Relaxed point defects in Ti3AlC2 (P63/mmc)

Each is one defect in a periodic cell, named by the atoms that it adds and removes. Nearby atoms may have rearranged, and its site needn't be the most stable one. Unless it was free, the lattice is the bulk crystal's, which may come from another functional.

Se in place of one C atom (Al18C35SeTi54), relaxed in r2SCAN:
108
Lattice="-9.2073 0 0 4.6037 -7.9738 0 0 0 18.6314" pbc="T T T"
Ti -1.537 -7.973 0.007
Ti 1.537 -7.973 0.007
Ti 4.604 -7.972 0.002
Ti -3.07 -5.317 0.002
Ti 0 -5.316 0.007
Ti 3.07 -5.317 0.002
Ti -4.604 -2.66 0.007
Ti -1.534 -2.658 0.007
Ti 1.534 -2.658 0.007
C -3.069 -7.088 1.294
C 0 -7.087 1.297
C 3.069 -7.088 1.294
C -4.604 -4.43 1.294
C -1.535 -4.43 1.295
C 1.535 -4.43 1.295
C -6.139 -1.772 1.297
C -3.069 -1.772 1.297
C 0 -1.772 1.295
Ti -4.604 -6.202 2.365
Ti -1.536 -6.201 2.367
Ti 1.536 -6.201 2.367
Ti -6.138 -3.545 2.367
Ti -3.069 -3.545 2.367
Ti 0 -3.544 2.368
Ti -7.674 -0.885 2.367
Ti -4.604 -0.886 2.366
Ti -1.534 -0.885 2.367
Al 0 -5.319 4.644
Al -7.67 -2.657 4.644
Al -4.604 -2.653 4.647
Al -1.537 -2.657 4.644
Al -6.134 -0.002 4.647
Al -3.073 -0.002 4.647
Al -4.604 -7.968 4.651
Al -6.134 -5.319 4.651
Al -3.074 -5.319 4.651
Ti -4.604 -6.202 6.948
Ti -1.525 -6.214 6.92
Ti 1.525 -6.214 6.92
Ti -6.132 -3.53 6.92
Ti -3.075 -3.53 6.92
Ti 0 -3.544 6.908
Ti -7.658 -0.888 6.92
Ti -4.604 -0.886 6.926
Ti -1.549 -0.888 6.92
C -3.06 -7.093 8.003
C 0 -7.091 8.008
C 3.06 -7.093 8.003
C -4.604 -4.42 8.003
C -1.521 -4.422 7.985
C 1.521 -4.422 7.985
C -6.136 -1.77 8.008
C -3.072 -1.77 8.008
C 0 -1.788 7.985
Ti -2.957 -5.251 9.242
Ti 2.957 -5.251 9.242
Ti 0 -0.13 9.242
Ti 0 -5.319 9.305
Ti -7.67 -2.657 9.305
Ti -1.537 -2.657 9.305
Ti -4.604 -2.638 9.298
Ti -6.121 -0.01 9.298
Ti -3.086 -0.01 9.298
C -1.515 -6.2 10.601
C 1.515 -6.2 10.601
C -6.15 -3.528 10.601
C -3.057 -3.528 10.601
C 0 -3.544 10.595
C -7.664 -0.904 10.601
C -4.604 -0.886 10.592
C -1.543 -0.904 10.601
Se -4.604 -6.202 10.702
Ti 0 -7.093 11.684
Ti -1.519 -4.421 11.685
Ti 1.519 -4.421 11.685
Ti -6.133 -1.769 11.684
Ti -3.074 -1.769 11.684
Ti 0 -1.79 11.685
Ti -2.863 -7.207 11.815
Ti 2.863 -7.207 11.815
Ti -4.604 -4.192 11.815
Al -3.038 -5.298 13.992
Al 0 -5.322 13.973
Al 3.038 -5.298 13.992
Al -7.667 -2.655 13.973
Al -1.54 -2.655 13.973
Al -4.604 -2.588 14.028
Al -6.077 -0.035 14.028
Al -3.13 -0.035 14.028
Al 0 -0.036 13.992
Ti -3.068 -7.089 16.263
Ti 0 -7.087 16.284
Ti 3.068 -7.089 16.263
Ti -4.604 -4.428 16.263
Ti -1.533 -4.429 16.275
Ti 1.533 -4.429 16.275
Ti -6.139 -1.772 16.284
Ti -3.069 -1.772 16.284
Ti 0 -1.774 16.275
C -4.604 -6.202 17.336
C -1.537 -6.201 17.345
C 1.537 -6.201 17.345
C -6.138 -3.546 17.345
C -3.07 -3.546 17.345
C 0 -3.544 17.346
C -7.675 -0.884 17.345
C -1.533 -0.884 17.345
C -4.604 -0.886 17.355
